Relaxed structures from a DFT study of these cases:
- H2 adsorbed on TiN(111), with a full layer of O in the places of the next N, and H on one O in three, carrying the product of O-H* + MoO2Cl2 → O-MoO2Cl* + HCl
- the reaction MoO2Cl* + H2 → MoHOCl(OH)* on TiN(111), with a full layer of O in the places of the next N, and H on one O in three, carrying the product of O-H* + MoO2Cl2 → O-MoO2Cl* + HCl
- the reaction MoO2Cl* + H2 → MoHO2* + HCl on TiN(111), with a full layer of O in the places of the next N, and H on one O in three, carrying the product of O-H* + MoO2Cl2 → O-MoO2Cl* + HCl
- the reaction MoO2Cl* + H2 → (MoO2Cl·H2)* (with its H-H bond parted) on TiN(111), with a full layer of O in the places of the next N, and H on one O in three, carrying the product of O-H* + MoO2Cl2 → O-MoO2Cl* + HCl

They can include metastable forms and reference structures, such as a clean host or a free molecule. Learned potentials proposed many of the starting structures, and made any amorphous part.

A slab (ClH5MoN36O26Ti48), relaxed in r2SCAN+rVV10 with the first 48 atoms held:
117
Lattice="10.3475 0 0 -5.1737 8.9612 0 0 0 27.5" pbc="T T F"
O 1.725 0 6
O 6.898 0 6
O -0.862 1.494 6
O 4.311 1.494 6
O 1.725 2.987 6
O 6.898 2.987 6
O -0.862 4.481 6
O 4.311 4.481 6
O -3.449 5.974 6
O 1.725 5.974 6
O -0.862 7.468 6
O 4.312 7.468 6
Ti 3.449 0 6.95
Ti 8.623 0 6.95
Ti 0.862 1.494 6.95
Ti 6.036 1.494 6.95
Ti -1.725 2.987 6.95
Ti 3.449 2.987 6.95
Ti 0.862 4.481 6.95
Ti 6.036 4.481 6.95
Ti -1.725 5.974 6.95
Ti 3.449 5.974 6.95
Ti -4.311 7.468 6.95
Ti 0.862 7.468 6.95
N 0 0 8.169
N 5.174 0 8.169
N 2.587 1.494 8.169
N 7.761 1.494 8.169
N 0 2.987 8.169
N 5.174 2.987 8.169
N -2.587 4.481 8.169
N 2.587 4.481 8.169
N 0 5.974 8.169
N 5.174 5.974 8.169
N -2.587 7.468 8.169
N 2.587 7.468 8.169
Ti 1.725 0 9.389
Ti 6.898 0 9.389
Ti -0.862 1.494 9.389
Ti 4.311 1.494 9.389
Ti 1.725 2.987 9.389
Ti 6.898 2.987 9.389
Ti -0.862 4.481 9.389
Ti 4.311 4.481 9.389
Ti -3.449 5.974 9.389
Ti 1.725 5.974 9.389
Ti -0.862 7.468 9.389
Ti 4.312 7.468 9.389
N 0.863 1.498 10.61
N 6.038 1.491 10.611
N -1.719 2.987 10.611
N 3.455 2.985 10.612
N 0.863 4.48 10.615
N 6.032 4.478 10.613
N -1.732 5.977 10.613
N 3.447 5.976 10.611
N 0.862 7.463 10.61
N 6.033 7.469 10.613
N -1.728 8.956 10.613
N 3.448 8.96 10.612
Ti -0.003 0.011 11.84
Ti 5.172 -0.001 11.831
Ti 2.585 1.492 11.842
Ti 7.761 1.502 11.816
Ti 0.002 2.989 11.848
Ti 5.187 2.97 11.838
Ti 2.593 4.468 11.823
Ti 7.757 4.474 11.846
Ti -0.018 5.975 11.825
Ti 5.173 5.972 11.835
Ti -2.601 7.467 11.837
Ti 2.581 7.469 11.846
N 4.309 1.508 13.056
N 9.481 1.49 13.069
N 1.709 2.984 13.07
N 6.884 2.99 13.056
N -0.852 4.476 13.053
N 4.308 4.481 13.074
N -3.439 5.986 13.07
N 1.728 5.98 13.063
N -0.857 7.468 13.076
N 4.303 7.453 13.054
N -3.439 8.948 13.071
N 1.725 8.951 13.051
Ti 6.026 1.446 14.192
Ti 8.593 3.018 14.189
Ti 0.901 4.54 14.249
Ti 3.485 8.914 14.242
Ti 3.495 0.061 14.251
Ti 0.904 1.427 14.261
Ti 3.372 2.999 14.259
Ti 6.07 4.543 14.253
Ti -1.693 5.898 14.255
Ti 3.456 5.98 14.339
Ti 0.848 7.469 14.336
Ti 5.968 7.474 14.252
O 2.574 7.468 15.241
O 5.187 0.002 15.266
O 10.338 0.011 15.266
O 2.592 1.491 15.256
O 2.592 4.487 15.255
O 7.757 4.461 15.261
O -0.003 5.981 15.254
O 5.17 5.967 15.257
O 7.738 1.488 15.433
O -0.002 2.991 15.364
O 5.17 2.984 15.365
O -2.585 7.465 15.387
H 5.258 2.928 16.336
H -0.125 2.966 16.335
H -2.584 7.461 16.351
Mo 7.763 1.597 17.339
O 6.334 2.404 17.789
O -1.209 2.51 17.755
Cl 2.68 8.526 18.302
H 8.177 2.256 20.713
H 7.444 2.361 20.65

A slab (ClH3MoN36O26Ti48), relaxed in r2SCAN+rVV10 with the first 48 atoms held:
115
Lattice="10.3475 0 0 -5.1737 8.9612 0 0 0 27.5" pbc="T T F"
O 1.725 0 6
O 6.898 0 6
O -0.862 1.494 6
O 4.311 1.494 6
O 1.725 2.987 6
O 6.898 2.987 6
O -0.862 4.481 6
O 4.311 4.481 6
O -3.449 5.974 6
O 1.725 5.974 6
O -0.862 7.468 6
O 4.312 7.468 6
Ti 3.449 0 6.95
Ti 8.623 0 6.95
Ti 0.862 1.494 6.95
Ti 6.036 1.494 6.95
Ti -1.725 2.987 6.95
Ti 3.449 2.987 6.95
Ti 0.862 4.481 6.95
Ti 6.036 4.481 6.95
Ti -1.725 5.974 6.95
Ti 3.449 5.974 6.95
Ti -4.311 7.468 6.95
Ti 0.862 7.468 6.95
N 0 0 8.169
N 5.174 0 8.169
N 2.587 1.494 8.169
N 7.761 1.494 8.169
N 0 2.987 8.169
N 5.174 2.987 8.169
N -2.587 4.481 8.169
N 2.587 4.481 8.169
N 0 5.974 8.169
N 5.174 5.974 8.169
N -2.587 7.468 8.169
N 2.587 7.468 8.169
Ti 1.725 0 9.389
Ti 6.898 0 9.389
Ti -0.862 1.494 9.389
Ti 4.311 1.494 9.389
Ti 1.725 2.987 9.389
Ti 6.898 2.987 9.389
Ti -0.862 4.481 9.389
Ti 4.311 4.481 9.389
Ti -3.449 5.974 9.389
Ti 1.725 5.974 9.389
Ti -0.862 7.468 9.389
Ti 4.312 7.468 9.389
N 3.448 0.003 10.61
N 0.856 1.5 10.609
N 6.037 1.491 10.611
N -1.727 2.989 10.609
N 3.449 2.989 10.613
N 0.855 4.481 10.614
N 6.034 4.481 10.613
N -1.727 5.982 10.61
N 3.45 5.973 10.612
N -4.308 7.473 10.613
N 0.865 7.466 10.61
N 3.449 8.957 10.609
Ti -0.005 0.012 11.842
Ti 2.567 1.496 11.819
Ti 7.767 1.499 11.813
Ti -0.018 2.989 11.84
Ti 5.176 2.983 11.819
Ti -2.58 4.496 11.819
Ti 2.573 4.481 11.823
Ti -0.009 5.984 11.845
Ti 5.18 5.986 11.823
Ti -2.58 7.483 11.839
Ti 2.589 7.464 11.84
Ti -0.008 8.957 11.815
N 4.305 1.51 13.042
N 6.885 2.999 13.043
N 6.89 0.01 13.051
N -0.864 1.497 13.07
N 1.725 2.983 13.071
N -0.863 4.453 13.068
N 4.304 4.492 13.062
N -3.447 5.971 13.07
N 1.735 5.975 13.056
N -0.864 7.469 13.074
N 4.304 7.456 13.052
N -3.427 8.947 13.067
Ti 3.505 0.049 14.24
Ti 0.918 1.427 14.248
Ti 8.55 2.961 14.241
Ti -1.698 5.891 14.249
Ti 5.964 7.463 14.249
Ti 3.498 8.946 14.246
Ti 6.036 1.494 14.265
Ti 3.442 2.996 14.323
Ti 0.9 4.537 14.251
Ti 6.029 4.49 14.324
Ti 3.43 6.004 14.325
Ti 0.849 7.415 14.263
O 0.017 0.004 15.235
O 2.603 1.503 15.246
O 5.162 3.005 15.21
O 2.59 4.477 15.246
O 7.742 4.469 15.247
O -0.015 5.957 15.24
O 5.174 5.969 15.244
O 2.562 7.521 15.252
O 7.744 1.454 15.362
O -0.003 2.976 15.379
O -2.582 7.464 15.377
O 0.032 8.96 15.363
H -0.024 2.943 16.344
H -2.556 7.467 16.343
Mo 6.533 0.612 16.869
O 0.746 7.934 17.637
O 5.781 1.828 17.699
Cl 8.526 0.371 18.044
H 1.325 7.604 18.336

A slab (ClH5MoN36O26Ti48), relaxed in r2SCAN+rVV10 with the first 48 atoms held:
117
Lattice="10.3475 0 0 -5.1737 8.9612 0 0 0 27.5" pbc="T T F"
O 1.725 0 6
O 6.898 0 6
O -0.862 1.494 6
O 4.311 1.494 6
O 1.725 2.987 6
O 6.898 2.987 6
O -0.862 4.481 6
O 4.311 4.481 6
O -3.449 5.974 6
O 1.725 5.974 6
O -0.862 7.468 6
O 4.312 7.468 6
Ti 3.449 0 6.95
Ti 8.623 0 6.95
Ti 0.862 1.494 6.95
Ti 6.036 1.494 6.95
Ti -1.725 2.987 6.95
Ti 3.449 2.987 6.95
Ti 0.862 4.481 6.95
Ti 6.036 4.481 6.95
Ti -1.725 5.974 6.95
Ti 3.449 5.974 6.95
Ti -4.311 7.468 6.95
Ti 0.862 7.468 6.95
N 0 0 8.169
N 5.174 0 8.169
N 2.587 1.494 8.169
N 7.761 1.494 8.169
N 0 2.987 8.169
N 5.174 2.987 8.169
N -2.587 4.481 8.169
N 2.587 4.481 8.169
N 0 5.974 8.169
N 5.174 5.974 8.169
N -2.587 7.468 8.169
N 2.587 7.468 8.169
Ti 1.725 0 9.389
Ti 6.898 0 9.389
Ti -0.862 1.494 9.389
Ti 4.311 1.494 9.389
Ti 1.725 2.987 9.389
Ti 6.898 2.987 9.389
Ti -0.862 4.481 9.389
Ti 4.311 4.481 9.389
Ti -3.449 5.974 9.389
Ti 1.725 5.974 9.389
Ti -0.862 7.468 9.389
Ti 4.312 7.468 9.389
N 0.863 1.498 10.611
N 6.038 1.491 10.611
N -1.719 2.987 10.611
N 3.455 2.985 10.612
N 0.863 4.48 10.615
N 6.032 4.479 10.613
N -1.732 5.978 10.613
N 3.447 5.976 10.611
N 0.862 7.463 10.61
N 6.033 7.469 10.613
N -1.728 8.956 10.613
N 3.448 8.96 10.612
Ti -0.003 0.011 11.84
Ti 2.585 1.492 11.842
Ti 7.761 1.503 11.816
Ti 0.002 2.989 11.848
Ti 5.187 2.971 11.839
Ti 2.593 4.468 11.824
Ti 7.757 4.473 11.846
Ti -0.017 5.975 11.825
Ti 5.173 5.972 11.835
Ti -2.601 7.467 11.837
Ti 2.581 7.47 11.847
Ti -0.001 8.96 11.831
N 4.309 1.508 13.055
N 9.481 1.49 13.069
N 1.708 2.984 13.07
N 6.885 2.99 13.056
N -0.853 4.476 13.053
N 4.308 4.481 13.074
N -3.439 5.986 13.07
N 1.727 5.98 13.063
N -0.857 7.468 13.076
N 4.303 7.453 13.054
N -3.439 8.947 13.071
N 1.724 8.951 13.051
Ti 6.026 1.446 14.192
Ti 8.593 3.018 14.189
Ti 0.901 4.539 14.249
Ti 3.486 8.914 14.243
Ti 3.495 0.061 14.251
Ti 0.904 1.428 14.26
Ti 3.371 2.999 14.259
Ti 6.07 4.543 14.253
Ti -1.693 5.898 14.255
Ti 3.456 5.979 14.337
Ti 0.849 7.468 14.338
Ti 5.968 7.474 14.253
O 2.574 7.468 15.241
O 5.187 0.002 15.266
O 10.339 0.011 15.266
O 2.592 1.491 15.256
O 2.592 4.487 15.255
O 7.757 4.461 15.261
O -0.004 5.981 15.255
O 5.17 5.967 15.257
O 7.738 1.489 15.433
O -0.002 2.991 15.364
O 5.169 2.984 15.364
O -2.585 7.465 15.387
H 5.257 2.928 16.335
H -0.126 2.968 16.335
H -2.583 7.464 16.351
Mo 7.761 1.6 17.34
O 6.331 2.406 17.788
O -1.212 2.516 17.755
Cl 2.68 8.53 18.303
H 7.371 2.393 20.611
H 8.089 2.247 20.73

A slab (ClH5MoN36O26Ti48), relaxed in r2SCAN+rVV10 with the first 48 atoms held:
117
Lattice="10.3475 0 0 -5.1737 8.9612 0 0 0 27.5" pbc="T T F"
O 1.725 0 6
O 6.898 0 6
O -0.862 1.494 6
O 4.311 1.494 6
O 1.725 2.987 6
O 6.898 2.987 6
O -0.862 4.481 6
O 4.311 4.481 6
O -3.449 5.974 6
O 1.725 5.974 6
O -0.862 7.468 6
O 4.312 7.468 6
Ti 3.449 0 6.95
Ti 8.623 0 6.95
Ti 0.862 1.494 6.95
Ti 6.036 1.494 6.95
Ti -1.725 2.987 6.95
Ti 3.449 2.987 6.95
Ti 0.862 4.481 6.95
Ti 6.036 4.481 6.95
Ti -1.725 5.974 6.95
Ti 3.449 5.974 6.95
Ti -4.311 7.468 6.95
Ti 0.862 7.468 6.95
N 0 0 8.169
N 5.174 0 8.169
N 2.587 1.494 8.169
N 7.761 1.494 8.169
N 0 2.987 8.169
N 5.174 2.987 8.169
N -2.587 4.481 8.169
N 2.587 4.481 8.169
N 0 5.974 8.169
N 5.174 5.974 8.169
N -2.587 7.468 8.169
N 2.587 7.468 8.169
Ti 1.725 0 9.389
Ti 6.898 0 9.389
Ti -0.862 1.494 9.389
Ti 4.311 1.494 9.389
Ti 1.725 2.987 9.389
Ti 6.898 2.987 9.389
Ti -0.862 4.481 9.389
Ti 4.311 4.481 9.389
Ti -3.449 5.974 9.389
Ti 1.725 5.974 9.389
Ti -0.862 7.468 9.389
Ti 4.312 7.468 9.389
N 0.863 1.498 10.611
N 6.038 1.491 10.611
N -1.72 2.987 10.611
N 3.455 2.984 10.613
N 0.863 4.48 10.615
N 6.032 4.478 10.614
N -1.732 5.978 10.614
N 3.447 5.975 10.612
N 0.862 7.463 10.611
N 6.033 7.469 10.613
N -1.728 8.956 10.614
N 3.448 8.96 10.612
Ti -0.003 0.011 11.84
Ti 5.172 -0.001 11.832
Ti 2.585 1.492 11.843
Ti 7.761 1.503 11.816
Ti 0.002 2.989 11.849
Ti 5.187 2.97 11.839
Ti 2.593 4.468 11.824
Ti 7.756 4.474 11.847
Ti -0.017 5.974 11.826
Ti 5.173 5.972 11.836
Ti -2.602 7.467 11.838
Ti 2.58 7.469 11.847
N 4.309 1.507 13.056
N 9.481 1.49 13.068
N 1.708 2.984 13.07
N 6.884 2.99 13.057
N -0.852 4.476 13.054
N 4.308 4.481 13.074
N -3.439 5.986 13.07
N 1.728 5.979 13.064
N -0.858 7.468 13.076
N 4.303 7.453 13.054
N -3.439 8.947 13.071
N 1.725 8.951 13.05
Ti 6.024 1.445 14.191
Ti 8.594 3.019 14.189
Ti 3.486 8.914 14.241
Ti 3.495 0.061 14.252
Ti 0.904 1.427 14.261
Ti 3.372 2.998 14.259
Ti 0.901 4.539 14.25
Ti 6.071 4.543 14.254
Ti -1.693 5.899 14.256
Ti 3.455 5.979 14.339
Ti 0.848 7.468 14.335
Ti 5.967 7.474 14.253
O 2.575 7.469 15.241
O 5.187 0.002 15.267
O 10.338 0.012 15.267
O 2.591 1.491 15.256
O 2.592 4.487 15.256
O 7.757 4.461 15.262
O -0.003 5.981 15.255
O 5.17 5.967 15.258
O 7.738 1.488 15.432
O -0.002 2.991 15.365
O 5.17 2.983 15.366
O -2.585 7.465 15.388
H 5.254 2.927 16.337
H -0.122 2.966 16.336
H -2.585 7.465 16.352
Mo 7.765 1.588 17.337
O 6.339 2.39 17.798
O -1.212 2.506 17.764
Cl 2.689 8.526 18.313
H -0.243 1.723 20.247
H -0.329 1.279 20.836

A slab (ClH3MoN36O26Ti48), relaxed in r2SCAN+rVV10 with the first 48 atoms held:
115
Lattice="10.3475 0 0 -5.1737 8.9612 0 0 0 27.5" pbc="T T F"
O 1.725 0 6
O 6.898 0 6
O -0.862 1.494 6
O 4.311 1.494 6
O 1.725 2.987 6
O 6.898 2.987 6
O -0.862 4.481 6
O 4.311 4.481 6
O -3.449 5.974 6
O 1.725 5.974 6
O -0.862 7.468 6
O 4.312 7.468 6
Ti 3.449 0 6.95
Ti 8.623 0 6.95
Ti 0.862 1.494 6.95
Ti 6.036 1.494 6.95
Ti -1.725 2.987 6.95
Ti 3.449 2.987 6.95
Ti 0.862 4.481 6.95
Ti 6.036 4.481 6.95
Ti -1.725 5.974 6.95
Ti 3.449 5.974 6.95
Ti -4.311 7.468 6.95
Ti 0.862 7.468 6.95
N 0 0 8.169
N 5.174 0 8.169
N 2.587 1.494 8.169
N 7.761 1.494 8.169
N 0 2.987 8.169
N 5.174 2.987 8.169
N -2.587 4.481 8.169
N 2.587 4.481 8.169
N 0 5.974 8.169
N 5.174 5.974 8.169
N -2.587 7.468 8.169
N 2.587 7.468 8.169
Ti 1.725 0 9.389
Ti 6.898 0 9.389
Ti -0.862 1.494 9.389
Ti 4.311 1.494 9.389
Ti 1.725 2.987 9.389
Ti 6.898 2.987 9.389
Ti -0.862 4.481 9.389
Ti 4.311 4.481 9.389
Ti -3.449 5.974 9.389
Ti 1.725 5.974 9.389
Ti -0.862 7.468 9.389
Ti 4.312 7.468 9.389
N 0.863 1.498 10.611
N 6.038 1.491 10.611
N -1.72 2.987 10.612
N 3.455 2.984 10.613
N 0.863 4.48 10.615
N 6.032 4.478 10.614
N -1.732 5.977 10.614
N 3.447 5.975 10.612
N 0.862 7.463 10.611
N 6.033 7.469 10.613
N -1.728 8.956 10.614
N 3.448 8.96 10.613
Ti -0.003 0.011 11.84
Ti 5.172 -0.001 11.832
Ti 2.585 1.492 11.843
Ti 7.761 1.503 11.816
Ti 0.002 2.989 11.849
Ti 5.187 2.97 11.839
Ti 2.593 4.468 11.824
Ti 7.757 4.474 11.847
Ti -0.016 5.974 11.826
Ti 5.173 5.972 11.836
Ti -2.602 7.467 11.838
Ti 2.58 7.469 11.847
N 4.309 1.507 13.056
N 9.481 1.49 13.069
N 1.708 2.984 13.071
N 6.885 2.99 13.057
N -0.852 4.476 13.054
N 4.308 4.481 13.074
N -3.439 5.986 13.07
N 1.728 5.979 13.064
N -0.858 7.468 13.076
N 4.303 7.453 13.054
N -3.439 8.947 13.071
N 1.725 8.951 13.051
Ti 6.024 1.445 14.191
Ti 8.594 3.019 14.189
Ti 3.486 8.913 14.24
Ti 3.495 0.06 14.252
Ti 0.904 1.427 14.261
Ti 3.372 2.998 14.259
Ti 0.901 4.539 14.25
Ti 6.071 4.543 14.253
Ti -1.693 5.899 14.255
Ti 3.455 5.979 14.338
Ti 0.849 7.468 14.336
Ti 5.967 7.474 14.253
O 2.575 7.47 15.243
O 5.187 0.001 15.267
O 10.338 0.011 15.267
O 2.591 1.49 15.256
O 2.592 4.487 15.256
O 7.757 4.461 15.262
O -0.004 5.981 15.255
O 5.17 5.967 15.258
O 7.737 1.488 15.431
O -0.002 2.99 15.366
O 5.171 2.983 15.365
O -2.585 7.465 15.388
H 5.256 2.926 16.336
H -0.119 2.966 16.337
H -2.583 7.463 16.352
Mo 7.763 1.585 17.336
O 6.34 2.394 17.796
O -1.214 2.5 17.764
Cl 2.678 8.529 18.326

A slab (H4MoN36O26Ti48, net moment 0.5 μB), relaxed in r2SCAN+rVV10 with the first 48 atoms held:
115
Lattice="10.3475 0 0 -5.1737 8.9612 0 0 0 27.5" pbc="T T F"
O 1.725 0 6
O 6.898 0 6
O -0.862 1.494 6
O 4.311 1.494 6
O 1.725 2.987 6
O 6.898 2.987 6
O -0.862 4.481 6
O 4.311 4.481 6
O -3.449 5.974 6
O 1.725 5.974 6
O -0.862 7.468 6
O 4.312 7.468 6
Ti 3.449 0 6.95
Ti 8.623 0 6.95
Ti 0.862 1.494 6.95
Ti 6.036 1.494 6.95
Ti -1.725 2.987 6.95
Ti 3.449 2.987 6.95
Ti 0.862 4.481 6.95
Ti 6.036 4.481 6.95
Ti -1.725 5.974 6.95
Ti 3.449 5.974 6.95
Ti -4.311 7.468 6.95
Ti 0.862 7.468 6.95
N 0 0 8.169
N 5.174 0 8.169
N 2.587 1.494 8.169
N 7.761 1.494 8.169
N 0 2.987 8.169
N 5.174 2.987 8.169
N -2.587 4.481 8.169
N 2.587 4.481 8.169
N 0 5.974 8.169
N 5.174 5.974 8.169
N -2.587 7.468 8.169
N 2.587 7.468 8.169
Ti 1.725 0 9.389
Ti 6.898 0 9.389
Ti -0.862 1.494 9.389
Ti 4.311 1.494 9.389
Ti 1.725 2.987 9.389
Ti 6.898 2.987 9.389
Ti -0.862 4.481 9.389
Ti 4.311 4.481 9.389
Ti -3.449 5.974 9.389
Ti 1.725 5.974 9.389
Ti -0.862 7.468 9.389
Ti 4.312 7.468 9.389
N 0.863 1.498 10.611
N 6.037 1.491 10.61
N -1.719 2.988 10.61
N 3.454 2.985 10.612
N 0.864 4.48 10.614
N 6.032 4.479 10.613
N -1.731 5.978 10.613
N 3.447 5.975 10.612
N 0.862 7.463 10.611
N 6.033 7.469 10.613
N -1.729 8.956 10.613
N 3.448 8.959 10.611
Ti -0.004 0.009 11.839
Ti 2.586 1.492 11.842
Ti 7.761 1.502 11.814
Ti 0.002 2.99 11.846
Ti 5.185 2.971 11.836
Ti 2.592 4.468 11.825
Ti 7.758 4.475 11.843
Ti -0.016 5.973 11.827
Ti 5.173 5.972 11.837
Ti -2.602 7.467 11.836
Ti 2.582 7.47 11.847
Ti -0.003 8.96 11.827
N 4.309 1.507 13.055
N 9.48 1.487 13.068
N 1.71 2.984 13.071
N 6.884 2.99 13.054
N -0.85 4.478 13.052
N 4.308 4.48 13.074
N -3.439 5.985 13.069
N 1.727 5.979 13.066
N -0.857 7.468 13.075
N 4.301 7.456 13.058
N -3.44 8.947 13.069
N 1.725 8.95 13.052
Ti 6.03 1.446 14.193
Ti 8.596 3.018 14.182
Ti 3.494 0.061 14.251
Ti 0.904 1.432 14.261
Ti 3.376 2.998 14.263
Ti 0.899 4.535 14.256
Ti 6.07 4.539 14.256
Ti -1.695 5.898 14.255
Ti 3.457 5.978 14.336
Ti 0.851 7.468 14.341
Ti 5.968 7.473 14.253
Ti 3.483 8.918 14.259
O 2.573 7.469 15.247
O -0.005 0.011 15.262
O 5.184 0 15.259
O 2.592 1.489 15.253
O 2.592 4.486 15.254
O 7.757 4.456 15.26
O -0.004 5.981 15.252
O 5.172 5.966 15.255
O 7.734 1.5 15.389
O -0.001 2.989 15.364
O 5.172 2.98 15.366
O -2.585 7.465 15.386
H 5.278 2.917 16.341
H -0.139 2.953 16.34
H -2.583 7.465 16.351
Mo 7.763 1.76 17.314
O 6.291 2.473 17.81
O -1.152 2.575 17.775
H 7.831 0.227 18.06

A slab (H4MoN36O26Ti48), relaxed in r2SCAN+rVV10 with the first 48 atoms held:
115
Lattice="10.3475 0 0 -5.1737 8.9612 0 0 0 27.5" pbc="T T F"
O 1.725 0 6
O 6.898 0 6
O -0.862 1.494 6
O 4.312 1.494 6
O 1.725 2.987 6
O 6.898 2.987 6
O -0.862 4.481 6
O 4.312 4.481 6
O -3.449 5.974 6
O 1.725 5.974 6
O -0.862 7.468 6
O 4.312 7.468 6
Ti 3.449 0 6.95
Ti 8.623 0 6.95
Ti 0.862 1.494 6.95
Ti 6.036 1.494 6.95
Ti -1.725 2.987 6.95
Ti 3.449 2.987 6.95
Ti 0.862 4.481 6.95
Ti 6.036 4.481 6.95
Ti -1.725 5.974 6.95
Ti 3.449 5.974 6.95
Ti -4.312 7.468 6.95
Ti 0.862 7.468 6.95
N 0 0 8.169
N 5.174 0 8.169
N 2.587 1.494 8.169
N 7.761 1.494 8.169
N 0 2.987 8.169
N 5.174 2.987 8.169
N -2.587 4.481 8.169
N 2.587 4.481 8.169
N 0 5.974 8.169
N 5.174 5.974 8.169
N -2.587 7.468 8.169
N 2.587 7.468 8.169
Ti 1.725 0 9.389
Ti 6.898 0 9.389
Ti -0.862 1.494 9.389
Ti 4.312 1.494 9.389
Ti 1.725 2.987 9.389
Ti 6.898 2.987 9.389
Ti -0.862 4.481 9.389
Ti 4.312 4.481 9.389
Ti -3.449 5.974 9.389
Ti 1.725 5.974 9.389
Ti -0.862 7.468 9.389
Ti 4.312 7.468 9.389
N 0.865 1.503 10.608
N 6.032 1.493 10.61
N -1.717 2.992 10.608
N 3.455 2.986 10.619
N 0.864 4.483 10.617
N 6.034 4.475 10.617
N -1.73 5.976 10.62
N 3.449 5.972 10.608
N -4.31 7.464 10.609
N 0.859 7.464 10.609
N -1.73 8.955 10.616
N 3.447 8.959 10.603
Ti 0.009 0.006 11.814
Ti 2.58 1.491 11.847
Ti 7.757 1.511 11.806
Ti 2.596 4.477 11.835
Ti -0.009 5.979 11.837
Ti 5.177 5.968 11.839
Ti -2.607 7.467 11.847
Ti 2.58 7.459 11.834
Ti -0.008 8.96 11.835
Ti 0.005 2.996 11.85
Ti 5.189 2.969 11.851
Ti 7.761 4.465 11.852
N -0.853 1.513 13.036
N 4.313 7.431 13.024
N 1.699 8.947 13.025
N 4.317 1.508 13.071
N 1.71 2.989 13.074
N 6.884 2.989 13.073
N -0.855 4.468 13.075
N 4.31 4.484 13.083
N -3.44 5.986 13.078
N 1.728 5.982 13.079
N -0.86 7.468 13.081
N -3.44 8.947 13.072
Ti 3.465 8.936 14.091
Ti 0.896 1.433 14.247
Ti 6.063 1.434 14.223
Ti 8.569 2.994 14.232
Ti 3.503 0.062 14.262
Ti 3.371 2.994 14.257
Ti 0.901 4.538 14.272
Ti 6.065 4.56 14.265
Ti -1.689 5.903 14.259
Ti 3.443 5.988 14.34
Ti 0.861 7.464 14.342
Ti 5.953 7.488 14.251
O 5.185 0 15.263
O 10.255 0.027 15.294
O 2.58 1.49 15.255
O 2.599 4.489 15.265
O 7.76 4.466 15.262
O -0.002 5.988 15.264
O 5.167 5.984 15.267
O 2.615 7.553 15.289
O 7.826 1.386 15.365
O -0.005 2.975 15.38
O 5.181 2.977 15.39
O -2.597 7.471 15.388
H -0.069 2.814 16.344
H 5.167 2.956 16.354
H -2.598 7.468 16.353
Mo 8.578 0.441 16.999
H 4.203 7.938 17.39
O -0.765 1.624 17.698
O 7.247 0.22 18.001

A slab (ClH5MoN36O26Ti48), relaxed in r2SCAN+rVV10 with the first 48 atoms held:
117
Lattice="10.3475 0 0 -5.1737 8.9612 0 0 0 27.5" pbc="T T F"
O 1.725 0 6
O 6.898 0 6
O -0.862 1.494 6
O 4.311 1.494 6
O 1.725 2.987 6
O 6.898 2.987 6
O -0.862 4.481 6
O 4.311 4.481 6
O -3.449 5.974 6
O 1.725 5.974 6
O -0.862 7.468 6
O 4.312 7.468 6
Ti 3.449 0 6.95
Ti 8.623 0 6.95
Ti 0.862 1.494 6.95
Ti 6.036 1.494 6.95
Ti -1.725 2.987 6.95
Ti 3.449 2.987 6.95
Ti 0.862 4.481 6.95
Ti 6.036 4.481 6.95
Ti -1.725 5.974 6.95
Ti 3.449 5.974 6.95
Ti -4.311 7.468 6.95
Ti 0.862 7.468 6.95
N 0 0 8.169
N 5.174 0 8.169
N 2.587 1.494 8.169
N 7.761 1.494 8.169
N 0 2.987 8.169
N 5.174 2.987 8.169
N -2.587 4.481 8.169
N 2.587 4.481 8.169
N 0 5.974 8.169
N 5.174 5.974 8.169
N -2.587 7.468 8.169
N 2.587 7.468 8.169
Ti 1.725 0 9.389
Ti 6.898 0 9.389
Ti -0.862 1.494 9.389
Ti 4.311 1.494 9.389
Ti 1.725 2.987 9.389
Ti 6.898 2.987 9.389
Ti -0.862 4.481 9.389
Ti 4.311 4.481 9.389
Ti -3.449 5.974 9.389
Ti 1.725 5.974 9.389
Ti -0.862 7.468 9.389
Ti 4.312 7.468 9.389
N 0.863 1.498 10.611
N 6.038 1.491 10.611
N -1.719 2.987 10.611
N 3.455 2.985 10.613
N 0.863 4.48 10.614
N 6.032 4.479 10.613
N -1.732 5.978 10.613
N 3.447 5.976 10.612
N 0.862 7.464 10.61
N 6.033 7.469 10.612
N -1.728 8.956 10.614
N 3.448 8.96 10.612
Ti -0.004 0.01 11.841
Ti 2.585 1.492 11.843
Ti 7.762 1.503 11.816
Ti 0.002 2.989 11.848
Ti 5.187 2.971 11.839
Ti 2.593 4.468 11.824
Ti 7.756 4.472 11.845
Ti -0.016 5.975 11.824
Ti 5.174 5.972 11.836
Ti -2.602 7.467 11.837
Ti 2.58 7.47 11.847
Ti -0.002 8.96 11.832
N 4.309 1.507 13.057
N 9.481 1.49 13.069
N 1.708 2.985 13.07
N 6.884 2.989 13.057
N -0.852 4.476 13.052
N 4.308 4.481 13.074
N -3.44 5.986 13.068
N 1.728 5.98 13.064
N -0.857 7.469 13.075
N 4.303 7.453 13.054
N -3.439 8.947 13.071
N 1.724 8.951 13.052
Ti 6.025 1.445 14.192
Ti 8.594 3.019 14.188
Ti -1.694 5.902 14.248
Ti 3.486 8.913 14.244
Ti 3.494 0.06 14.255
Ti 0.904 1.428 14.26
Ti 3.371 2.999 14.259
Ti 0.901 4.54 14.25
Ti 6.072 4.543 14.254
Ti 3.457 5.979 14.337
Ti 0.849 7.467 14.339
Ti 5.968 7.475 14.254
O 2.574 7.47 15.243
O 5.186 0 15.268
O 10.338 0.012 15.267
O 2.592 1.492 15.256
O 2.592 4.487 15.256
O 7.758 4.461 15.262
O -0.005 5.979 15.255
O 5.172 5.966 15.259
O 7.738 1.491 15.433
O -0.001 2.992 15.364
O 5.169 2.984 15.365
O -2.585 7.463 15.382
H 5.253 2.928 16.336
H -0.123 2.972 16.335
H -2.58 7.417 16.346
Mo 7.766 1.613 17.337
H -2.245 5.832 17.713
O 6.333 2.407 17.794
O -1.219 2.544 17.757
H -2.484 6.337 18.207
Cl 2.709 8.559 18.329
